Relaxed structures from a DFT study of CH3CH(CH3)CH3 adsorbed on Al-terminated γ-TiAl(110)

They can include metastable forms and reference structures, such as a clean host or a free molecule. Learned potentials proposed many of the starting structures, and made any amorphous part.

A slab (Al48C4H10Ti36), relaxed in rev-vdW-DF2 with the first 48 atoms held:
98
Lattice="12.1905 0 0 -4.0635 11.2331 0 0 0 27.5" pbc="T T F"
Al 0 1.404 6
Al 4.064 1.404 6
Al 8.127 1.404 6
Al 0 4.212 6
Al 4.064 4.212 6
Al 8.127 4.212 6
Al 0 7.021 6
Al 4.064 7.021 6
Al 8.127 7.021 6
Al 0 9.829 6
Al 4.064 9.829 6
Al 8.127 9.829 6
Ti 2.032 0 7.404
Ti 6.095 0 7.404
Ti 10.159 0 7.404
Ti 2.032 2.808 7.404
Ti 6.095 2.808 7.404
Ti 10.159 2.808 7.404
Ti -2.032 5.617 7.404
Ti 2.032 5.617 7.404
Ti 6.095 5.617 7.404
Ti -2.032 8.425 7.404
Ti 2.032 8.425 7.404
Ti 6.095 8.425 7.404
Al 0 1.404 8.808
Al 4.064 1.404 8.808
Al 8.127 1.404 8.808
Al 0 4.212 8.808
Al 4.064 4.212 8.808
Al 8.127 4.212 8.808
Al 0 7.021 8.808
Al 4.064 7.021 8.808
Al 8.127 7.021 8.808
Al 0 9.829 8.808
Al 4.064 9.829 8.808
Al 8.127 9.829 8.808
Ti 2.032 0 10.212
Ti 6.095 0 10.212
Ti 10.159 0 10.212
Ti 2.032 2.808 10.212
Ti 6.095 2.808 10.212
Ti 10.159 2.808 10.212
Ti -2.032 5.617 10.212
Ti 2.032 5.617 10.212
Ti 6.095 5.617 10.212
Ti -2.032 8.425 10.212
Ti 2.032 8.425 10.212
Ti 6.095 8.425 10.212
Al 0.001 1.405 11.635
Al 4.064 1.405 11.636
Al 8.126 1.405 11.634
Al 0 4.213 11.637
Al 4.064 4.214 11.636
Al 8.127 4.213 11.637
Al 0 7.02 11.637
Al 4.063 7.021 11.637
Al 8.127 7.021 11.637
Al 0 9.829 11.636
Al 4.062 9.829 11.635
Al 8.128 9.829 11.636
Ti 2.034 0.001 13.048
Ti 6.094 0.001 13.048
Ti 10.158 0.001 13.046
Ti 2.034 2.81 13.049
Ti 6.094 2.811 13.047
Ti 10.157 2.808 13.049
Ti -2.03 8.425 13.049
Ti 2.03 8.425 13.049
Ti 6.095 8.428 13.05
Ti -2.033 5.617 13.051
Ti 2.032 5.617 13.051
Ti 6.096 5.619 13.05
Al 0.003 1.406 14.365
Al 4.064 1.405 14.37
Al 8.121 1.407 14.362
Al -0.001 4.211 14.371
Al 4.064 4.214 14.371
Al 8.127 4.213 14.371
Al 0 7.02 14.371
Al 4.064 7.023 14.371
Al 8.126 7.023 14.372
Al 0 9.83 14.371
Al 4.059 9.829 14.364
Al 8.129 9.831 14.366
H 10.051 0.084 16.516
C 9.995 0.108 17.622
H 8.163 1.302 17.612
H 9.661 2.268 17.647
H 5.793 9.163 17.744
H 4.216 9.987 17.672
H -0.248 1.089 17.788
H 7.956 10.545 17.84
C 9.187 1.345 18.018
C 5.239 10.056 18.076
C 11.427 0.186 18.153
H 9.103 1.426 19.115
H 5.163 10.018 19.176
H 11.437 0.219 19.256

A slab (Al48C4H10Ti36), relaxed in rev-vdW-DF2 with the first 48 atoms held:
98
Lattice="12.1905 0 0 -4.0635 11.2331 0 0 0 27.5" pbc="T T F"
Al 0 1.404 6
Al 4.064 1.404 6
Al 8.127 1.404 6
Al 0 4.212 6
Al 4.064 4.212 6
Al 8.127 4.212 6
Al 0 7.021 6
Al 4.064 7.021 6
Al 8.127 7.021 6
Al 0 9.829 6
Al 4.064 9.829 6
Al 8.127 9.829 6
Ti 2.032 0 7.404
Ti 6.095 0 7.404
Ti 10.159 0 7.404
Ti 2.032 2.808 7.404
Ti 6.095 2.808 7.404
Ti 10.159 2.808 7.404
Ti -2.032 5.617 7.404
Ti 2.032 5.617 7.404
Ti 6.095 5.617 7.404
Ti -2.032 8.425 7.404
Ti 2.032 8.425 7.404
Ti 6.095 8.425 7.404
Al 0 1.404 8.808
Al 4.064 1.404 8.808
Al 8.127 1.404 8.808
Al 0 4.212 8.808
Al 4.064 4.212 8.808
Al 8.127 4.212 8.808
Al 0 7.021 8.808
Al 4.064 7.021 8.808
Al 8.127 7.021 8.808
Al 0 9.829 8.808
Al 4.064 9.829 8.808
Al 8.127 9.829 8.808
Ti 2.032 0 10.212
Ti 6.095 0 10.212
Ti 10.159 0 10.212
Ti 2.032 2.808 10.212
Ti 6.095 2.808 10.212
Ti 10.159 2.808 10.212
Ti -2.032 5.617 10.212
Ti 2.032 5.617 10.212
Ti 6.095 5.617 10.212
Ti -2.032 8.425 10.212
Ti 2.032 8.425 10.212
Ti 6.095 8.425 10.212
Al 0 1.404 11.637
Al 4.063 1.404 11.637
Al 8.127 1.405 11.637
Al 0 4.212 11.637
Al 4.063 4.211 11.636
Al 8.127 4.212 11.637
Al 0.002 7.02 11.634
Al 4.063 7.02 11.636
Al 8.126 7.02 11.635
Al 0.001 9.829 11.635
Al 4.064 9.829 11.636
Al 8.126 9.829 11.636
Ti 6.096 0.001 13.049
Ti 10.158 0 13.049
Ti -2.031 5.617 13.049
Ti 2.033 5.615 13.048
Ti 6.093 5.615 13.048
Ti -2.031 8.424 13.046
Ti 2.033 8.425 13.048
Ti 6.094 8.424 13.048
Ti 2.031 2.807 13.05
Ti 6.095 2.808 13.051
Ti 10.16 2.809 13.051
Ti -2.032 11.231 13.05
Al 0.001 1.402 14.372
Al 4.063 1.402 14.371
Al 8.127 1.405 14.371
Al 0 4.213 14.371
Al 4.063 4.211 14.371
Al 8.128 4.214 14.371
Al 0.005 7.019 14.361
Al 4.063 7.02 14.371
Al 8.124 7.019 14.365
Al 0.004 9.829 14.364
Al 4.064 9.829 14.371
Al 8.125 9.828 14.367
H -1.927 8.286 16.515
H -0.027 7.085 17.61
C -1.864 8.272 17.622
H -0.154 9.633 17.647
H -1.52 6.114 17.661
H -1.735 10.451 17.725
H 8.388 7.28 17.812
H 8.299 9.059 17.843
C -1.049 7.042 18.023
C -1.174 9.564 18.06
C 8.899 8.192 18.163
H -0.959 6.97 19.119
H -1.09 9.611 19.158
H 8.897 8.171 19.265

A slab (Al48C4H10Ti36), relaxed in rev-vdW-DF2 with the first 48 atoms held:
98
Lattice="12.1905 0 0 -4.0635 11.2331 0 0 0 27.5" pbc="T T F"
Al 0 1.404 6
Al 4.064 1.404 6
Al 8.127 1.404 6
Al 0 4.212 6
Al 4.064 4.212 6
Al 8.127 4.212 6
Al 0 7.021 6
Al 4.064 7.021 6
Al 8.127 7.021 6
Al 0 9.829 6
Al 4.064 9.829 6
Al 8.127 9.829 6
Ti 2.032 0 7.404
Ti 6.095 0 7.404
Ti 10.159 0 7.404
Ti 2.032 2.808 7.404
Ti 6.095 2.808 7.404
Ti 10.159 2.808 7.404
Ti -2.032 5.617 7.404
Ti 2.032 5.617 7.404
Ti 6.095 5.617 7.404
Ti -2.032 8.425 7.404
Ti 2.032 8.425 7.404
Ti 6.095 8.425 7.404
Al 0 1.404 8.808
Al 4.064 1.404 8.808
Al 8.127 1.404 8.808
Al 0 4.212 8.808
Al 4.064 4.212 8.808
Al 8.127 4.212 8.808
Al 0 7.021 8.808
Al 4.064 7.021 8.808
Al 8.127 7.021 8.808
Al 0 9.829 8.808
Al 4.064 9.829 8.808
Al 8.127 9.829 8.808
Ti 2.032 0 10.212
Ti 6.095 0 10.212
Ti 10.159 0 10.212
Ti 2.032 2.808 10.212
Ti 6.095 2.808 10.212
Ti 10.159 2.808 10.212
Ti -2.032 5.617 10.212
Ti 2.032 5.617 10.212
Ti 6.095 5.617 10.212
Ti -2.032 8.425 10.212
Ti 2.032 8.425 10.212
Ti 6.095 8.425 10.212
Al 0.001 1.405 11.635
Al 4.064 1.404 11.636
Al 8.126 1.404 11.635
Al 0 4.212 11.637
Al 4.064 4.213 11.636
Al 8.127 4.212 11.637
Al 0 7.019 11.637
Al 4.064 7.021 11.637
Al 8.127 7.02 11.637
Al 0 9.828 11.636
Al 4.062 9.829 11.635
Al 8.128 9.829 11.635
Ti 2.033 0 13.047
Ti 6.094 0 13.048
Ti 10.159 0 13.046
Ti 2.034 2.809 13.049
Ti 6.094 2.809 13.048
Ti -2.03 8.424 13.048
Ti 2.03 8.424 13.049
Ti 6.096 8.426 13.049
Ti 10.158 2.806 13.051
Ti 2.032 5.616 13.051
Ti 6.096 5.617 13.05
Ti 10.158 5.615 13.051
Al 0.003 1.404 14.366
Al 4.064 1.404 14.371
Al 8.123 1.404 14.365
Al -0.001 4.211 14.372
Al 4.064 4.213 14.371
Al 8.127 4.211 14.372
Al 0 7.019 14.371
Al 4.065 7.022 14.371
Al 8.126 7.022 14.372
Al 0 9.828 14.37
Al 4.06 9.827 14.363
Al 8.131 9.829 14.364
H 6.044 11.178 16.527
C 6.008 11.17 17.635
H 8.129 0.94 17.682
H 9.522 2.051 17.72
H 6.095 8.988 17.704
H 4.441 9.646 17.681
H -0.283 1.112 17.796
H 8.109 10.584 17.795
C 11.497 0.15 18.143
C 9.151 1.076 18.074
C 5.46 9.811 18.069
H 11.525 0.154 19.245
H 9.079 1.122 19.174
H 5.412 9.74 19.169

A slab (Al48C4H10Ti36), relaxed in rev-vdW-DF2 with the first 48 atoms held:
98
Lattice="12.1905 0 0 -4.0635 11.2331 0 0 0 27.5" pbc="T T F"
Al 0 1.404 6
Al 4.064 1.404 6
Al 8.127 1.404 6
Al 0 4.212 6
Al 4.064 4.212 6
Al 8.127 4.212 6
Al 0 7.021 6
Al 4.064 7.021 6
Al 8.127 7.021 6
Al 0 9.829 6
Al 4.064 9.829 6
Al 8.127 9.829 6
Ti 2.032 0 7.404
Ti 6.095 0 7.404
Ti 10.159 0 7.404
Ti 2.032 2.808 7.404
Ti 6.095 2.808 7.404
Ti 10.159 2.808 7.404
Ti -2.032 5.617 7.404
Ti 2.032 5.617 7.404
Ti 6.095 5.617 7.404
Ti -2.032 8.425 7.404
Ti 2.032 8.425 7.404
Ti 6.095 8.425 7.404
Al 0 1.404 8.808
Al 4.064 1.404 8.808
Al 8.127 1.404 8.808
Al 0 4.212 8.808
Al 4.064 4.212 8.808
Al 8.127 4.212 8.808
Al 0 7.021 8.808
Al 4.064 7.021 8.808
Al 8.127 7.021 8.808
Al 0 9.829 8.808
Al 4.064 9.829 8.808
Al 8.127 9.829 8.808
Ti 2.032 0 10.212
Ti 6.095 0 10.212
Ti 10.159 0 10.212
Ti 2.032 2.808 10.212
Ti 6.095 2.808 10.212
Ti 10.159 2.808 10.212
Ti -2.032 5.617 10.212
Ti 2.032 5.617 10.212
Ti 6.095 5.617 10.212
Ti -2.032 8.425 10.212
Ti 2.032 8.425 10.212
Ti 6.095 8.425 10.212
Al 0.001 1.404 11.635
Al 4.064 1.404 11.636
Al 8.126 1.404 11.634
Al 0.001 4.213 11.635
Al 4.064 4.213 11.636
Al 8.126 4.213 11.635
Al 0 7.02 11.637
Al 4.064 7.022 11.637
Al 8.127 7.021 11.637
Al 0 9.828 11.636
Al 4.064 9.829 11.637
Al 8.127 9.829 11.637
Ti 2.034 0 13.048
Ti 6.094 -0.001 13.048
Ti 2.034 2.808 13.048
Ti 6.094 2.808 13.048
Ti 10.159 2.808 13.046
Ti -2.032 5.615 13.049
Ti 2.033 5.617 13.049
Ti 6.094 5.618 13.049
Ti 10.159 0.002 13.051
Ti -2.032 8.424 13.05
Ti 2.032 8.425 13.05
Ti 6.096 8.426 13.051
Al 0.004 1.404 14.366
Al 4.063 1.404 14.371
Al 8.122 1.403 14.364
Al 0.003 4.213 14.365
Al 4.064 4.213 14.37
Al 8.123 4.213 14.363
Al -0.001 7.019 14.371
Al 4.064 7.022 14.371
Al 8.128 7.02 14.372
Al 0 9.828 14.371
Al 4.064 9.831 14.371
Al 8.127 9.831 14.372
H 10.092 2.749 16.518
C 10.063 2.751 17.625
H 9.158 0.763 17.699
H 7.976 2.099 17.673
H 8.784 4.523 17.692
H -1.665 4.886 17.713
H 11.666 1.272 17.763
H 0.044 2.961 17.78
C 8.96 1.786 18.06
C -0.758 2.288 18.123
C 9.76 4.181 18.074
H 8.885 1.744 19.16
H -0.728 2.265 19.225
H 9.729 4.249 19.174

A slab (Al48C4H10Ti36), relaxed in rev-vdW-DF2 with the first 48 atoms held:
98
Lattice="12.1905 0 0 -4.0635 11.2331 0 0 0 27.5" pbc="T T F"
Al 0 1.404 6
Al 4.064 1.404 6
Al 8.127 1.404 6
Al 0 4.212 6
Al 4.064 4.212 6
Al 8.127 4.212 6
Al 0 7.021 6
Al 4.064 7.021 6
Al 8.127 7.021 6
Al 0 9.829 6
Al 4.064 9.829 6
Al 8.127 9.829 6
Ti 2.032 0 7.404
Ti 6.095 0 7.404
Ti 10.159 0 7.404
Ti 2.032 2.808 7.404
Ti 6.095 2.808 7.404
Ti 10.159 2.808 7.404
Ti -2.032 5.617 7.404
Ti 2.032 5.617 7.404
Ti 6.095 5.617 7.404
Ti -2.032 8.425 7.404
Ti 2.032 8.425 7.404
Ti 6.095 8.425 7.404
Al 0 1.404 8.808
Al 4.064 1.404 8.808
Al 8.127 1.404 8.808
Al 0 4.212 8.808
Al 4.064 4.212 8.808
Al 8.127 4.212 8.808
Al 0 7.021 8.808
Al 4.064 7.021 8.808
Al 8.127 7.021 8.808
Al 0 9.829 8.808
Al 4.064 9.829 8.808
Al 8.127 9.829 8.808
Ti 2.032 0 10.212
Ti 6.095 0 10.212
Ti 10.159 0 10.212
Ti 2.032 2.808 10.212
Ti 6.095 2.808 10.212
Ti 10.159 2.808 10.212
Ti -2.032 5.617 10.212
Ti 2.032 5.617 10.212
Ti 6.095 5.617 10.212
Ti -2.032 8.425 10.212
Ti 2.032 8.425 10.212
Ti 6.095 8.425 10.212
Al 0 1.404 11.637
Al 4.064 1.403 11.636
Al 8.127 1.405 11.637
Al 0.001 4.212 11.634
Al 4.064 4.212 11.636
Al 8.126 4.212 11.635
Al 0.001 7.022 11.634
Al 4.064 7.021 11.636
Al 8.126 7.021 11.635
Al 0 9.829 11.637
Al 4.064 9.83 11.636
Al 8.127 9.829 11.637
Ti 2.033 2.808 13.048
Ti 6.094 2.808 13.049
Ti 10.159 2.811 13.05
Ti -2.031 5.617 13.046
Ti 2.034 5.617 13.046
Ti 6.094 5.617 13.049
Ti -2.032 8.424 13.049
Ti 2.035 8.426 13.048
Ti 6.094 8.426 13.048
Ti 2.031 -0.001 13.051
Ti 6.096 0.001 13.05
Ti 10.16 0.001 13.05
Al 0 1.406 14.372
Al 4.063 1.403 14.371
Al 8.128 1.406 14.371
Al 0.005 4.213 14.363
Al 4.062 4.212 14.37
Al 8.124 4.212 14.364
Al 0.006 7.022 14.362
Al 4.063 7.021 14.37
Al 8.123 7.022 14.363
Al 0 9.828 14.371
Al 4.064 9.83 14.371
Al 8.127 9.828 14.371
H -2.023 5.682 16.48
C -2.045 5.685 17.587
H 9.943 3.511 17.67
H 8.391 4.385 17.659
H -0.039 4.824 17.727
H -0.065 6.605 17.719
H 8.354 6.936 17.653
H -2.309 7.853 17.657
C 9.427 4.413 18.036
C 9.391 6.939 18.029
C -0.597 5.708 18.077
H 9.381 4.354 19.136
H 9.343 7.003 19.129
H -0.555 5.713 19.179
